Relaxed point defects in Ti4MoN4 (I4/m)

Each is one defect in a periodic cell, named by the atoms that it adds and removes. Nearby atoms may have rearranged, and its site needn't be the most stable one. Unless it was free, the lattice is the bulk crystal's, which may come from another functional.

O in place of one N atom (Mo8N31OTi32), relaxed in r2SCAN:
72
Lattice="-6.6433 6.6433 0 -6.6433 -6.6433 0 6.6433 0 8.4765" pbc="T T T"
N -7.326 -4.614 0
Ti -5.333 -4.073 0
Ti -8.022 -2.673 0
O -5.967 -2.051 0
Ti -10.656 -1.285 0
Ti -3.948 -1.297 0
N -8.662 -0.684 0
N -2.019 -0.681 0
Mo -6.654 0.048 0
Mo -0.008 0.004 0
N -11.254 0.677 0
N -4.611 0.674 0
Ti -9.264 1.286 0
Ti -2.639 1.3 0
N -7.324 2.033 0
Ti -5.356 2.624 0
Ti -7.929 3.991 0
N -5.962 4.615 0
Ti -4.613 -5.956 2.125
N -5.351 -3.997 2.114
Mo -3.33 -3.316 2.103
N -7.923 -2.632 2.115
N -1.294 -2.642 2.12
N -4.012 -1.292 2.111
Ti -8.674 -0.69 2.118
Ti -2.038 -0.691 2.124
Ti -4.618 0.688 2.115
N -9.284 1.296 2.121
N -2.639 1.292 2.121
Ti -7.331 2.028 2.125
Ti -0.685 2.039 2.117
N -5.343 2.643 2.12
Mo -3.309 3.326 2.107
Ti -5.955 4.613 2.121
N -4.004 5.349 2.121
Ti -5.958 -2.015 2.161
Ti -2.629 -5.354 4.239
Ti -5.358 -4.017 4.236
Ti -1.296 -2.632 4.238
N -5.962 -2.03 4.238
N 0.682 -2.03 4.238
Ti -4.01 -1.283 4.238
N -8.671 -0.681 4.239
N -2.028 -0.681 4.238
Mo -6.643 0.003 4.234
Mo 0.001 0.003 4.243
N -4.611 0.685 4.237
N 2.032 0.685 4.24
Ti -2.629 1.289 4.237
N -7.327 2.031 4.241
N -0.684 2.031 4.236
Ti -5.358 2.626 4.24
Ti -1.296 4.012 4.238
Ti -4.01 5.36 4.239
Ti 0.686 -2.015 6.316
N -2.639 -5.351 6.356
Ti -0.685 -4.604 6.36
Mo -3.309 -3.317 6.369
N -1.28 -2.632 6.362
Ti -5.955 -2.03 6.356
N -4.004 -1.294 6.356
N 2.632 -1.292 6.365
Ti -2.03 -0.69 6.359
Ti -4.613 0.687 6.352
Ti 2.026 0.688 6.362
N -2.641 1.296 6.355
Ti -0.687 2.028 6.351
N -5.351 2.646 6.363
N 1.301 2.643 6.356
Mo -3.33 3.328 6.374
N -1.294 4.002 6.356
Ti -2.038 5.952 6.353
